Crystal record: Ba2CaAs2 (Ibam)

This crystal was derived from Ba2MgAs2 (Ibam; itself a constructed crystal) by replacing Mg by Ca.

How was it computed?
We optimised the atoms and lattice with plane-wave HSE06 in VASP, keeping the symmetry. We then ran MS0 (VASP) on the result. For comparison we relaxed it with r2SCAN (VASP) and the machine-learned potential PET-OMAD-S.

Computing times, on virtual CPUs of a shared AMD EPYC server
Method | k-points | One run
HSE06 (VASP) | 2×2×2 | not given
r2SCAN (VASP) | 5×5×5 | not given
MS0 (VASP) | 5×5×5 | not given
GLLB-SC (GPAW) | 5×5×5 | 17 min on 2 CPUs
PET-OMAD-S | n/a | under 1 s on 1 CPU
One run is the wall time to compute the 10-atom cell from scratch, at fixed geometry with those k-points, plus any analysis of its bands, orbitals and charges, which differs between methods. Semilocal runs correct the energies, forces and stresses of HSE06 (VASP) for a coarse k-mesh, and a single run's time leaves them out.

MS0 is the first meta-GGA “made simple”. MS0 typically makes a semiconductor's gap 0.6 eV too narrow. The HSE06 k-mesh is coarse, which can put its gap about 0.1 eV off.

Where are the atoms?
data_Ba2CaAs2
_symmetry_space_group_name_H-M 'Ibam'
_symmetry_Int_Tables_number 72
_cell_length_a 7.955
_cell_length_b 12.993
_cell_length_c 6.931
_cell_angle_alpha 90
_cell_angle_beta 90
_cell_angle_gamma 90
loop_
_atom_site_label
_atom_site_fract_x
_atom_site_fract_y
_atom_site_fract_z
Ca1 0 0 0.25
As1 0.2636 0.3903 0
Ba1 0.3548 0.1462 0

What does the calculation predict?
Band gap (eV): HSE06 gives 1.19, r2SCAN gives 0.89, MS0 gives 0.95
Formation energy (eV/atom): HSE06 gives −1.280, r2SCAN gives −1.360, PET-OMAD-S gives −1.106
Volume per atom (Å³): HSE06 gives 35.82, r2SCAN gives 35.88, PET-OMAD-S gives 34.72
Bulk modulus (GPa): PET-OMAD-S gives 33
Harmonic-mean electron mass (m_e): r2SCAN gives 0.349, MS0 gives 0.363
Harmonic-mean hole mass (m_e): r2SCAN gives 0.39, MS0 gives 0.40

In HSE06 the gap is direct; the valence edge is mainly As p; the conduction edge is mainly Ba d. GLLB-SC in the program GPAW disagrees on the band gap, giving 1.66 eV. PBEsol in the program GPAW disagrees on the band gap, giving 0.43 eV.

What is known of its stability?
At 0 K, PET-OMAD-S finds no imaginary vibration in a supercell of 80 atoms.